Relaxed crystal structures

HgCdTi2O6 (Pmn21), relaxed in r2SCAN:
{"group": "Pmn2_1", "cell": {"a": 7.654, "b": 5.463, "c": 5.377}, "sites": [["Hg", "2a", 0, 0.7546, 0.992], ["Cd", "2a", 0, 0.2972, 0.4998], ["Ti", "4b", 0.7493, 0.2377, 0.0022], ["O", "2a", 0, 0.2258, 0.076], ["O", "2a", 0, 0.7268, 0.4018], ["O", "4b", 0.7962, 0.0495, 0.6801], ["O", "4b", 0.794, 0.5409, 0.7688]]}

CdTiS3 (I-42d), relaxed in r2SCAN:
{"group": "I-42d", "cell": {"a": 5.785, "c": 30.913}, "sites": [["Cd", "4a", 0, 0, 0], ["Cd", "4b", 0, 0, 0.5], ["Ti", "8c", 0, 0, 0.1621], ["S", "8d", 0.232, 0.25, 0.125], ["S", "16e", 0.2346, 0.7312, 0.0482]]}

CdGeS3 (I-42d), relaxed in r2SCAN:
{"group": "I-42d", "cell": {"a": 5.849, "c": 28.911}, "sites": [["Cd", "4a", 0, 0, 0], ["Cd", "4b", 0, 0, 0.5], ["Ge", "8c", 0, 0, 0.1613], ["S", "8d", 0.2311, 0.25, 0.125], ["S", "16e", 0.2361, 0.7289, 0.0506]]}

CdSiSe3 (I-42d), relaxed in r2SCAN:
{"group": "I-42d", "cell": {"a": 6.023, "c": 30.016}, "sites": [["Cd", "4a", 0, 0, 0], ["Cd", "4b", 0, 0, 0.5], ["Si", "8c", 0, 0, 0.1612], ["Se", "8d", 0.2303, 0.25, 0.125], ["Se", "16e", 0.2388, 0.73, 0.0523]]}

MgCdSi2Se6 (C2), relaxed in r2SCAN:
{"group": "C2", "cell": {"a": 6.255, "b": 14.795, "c": 5.893, "beta": 90.41}, "sites": [["Cd", "2a", 0, 0.242, 0], ["Mg", "2b", 0, 0.758, 0.5], ["Si", "2a", 0, 0.9245, 0], ["Si", "2b", 0, 0.0753, 0.5], ["Se", "4c", 0.2197, 0.0004, 0.7529], ["Se", "4c", 0.2363, 0.8497, 0.2265], ["Se", "4c", 0.2439, 0.1498, 0.2854]]}

CdSiSe2S (P42/mnm), relaxed in r2SCAN:
{"group": "P4_2/mnm", "cell": {"a": 5.897, "c": 16.473}, "sites": [["Cd", "4d", 0, 0.5, 0.25], ["Si", "4e", 0, 0, 0.0834], ["S", "4g", 0.1971, 0.8029, 0], ["Se", "8j", 0.2387, 0.2387, 0.1511]]}

CdSiSe2S (C2/m), relaxed in r2SCAN:
{"group": "C2/m", "cell": {"a": 11.361, "b": 7.332, "c": 7.81, "beta": 125.56}, "sites": [["Cd", "4g", 0, 0.2497, 0], ["Si", "4i", 0.1357, 0, 0.6924], ["S", "4h", 0, 0.2222, 0.5], ["Se", "4i", 0.1849, 0, 0.0204], ["Se", "4i", 0.3378, 0, 0.6984]]}
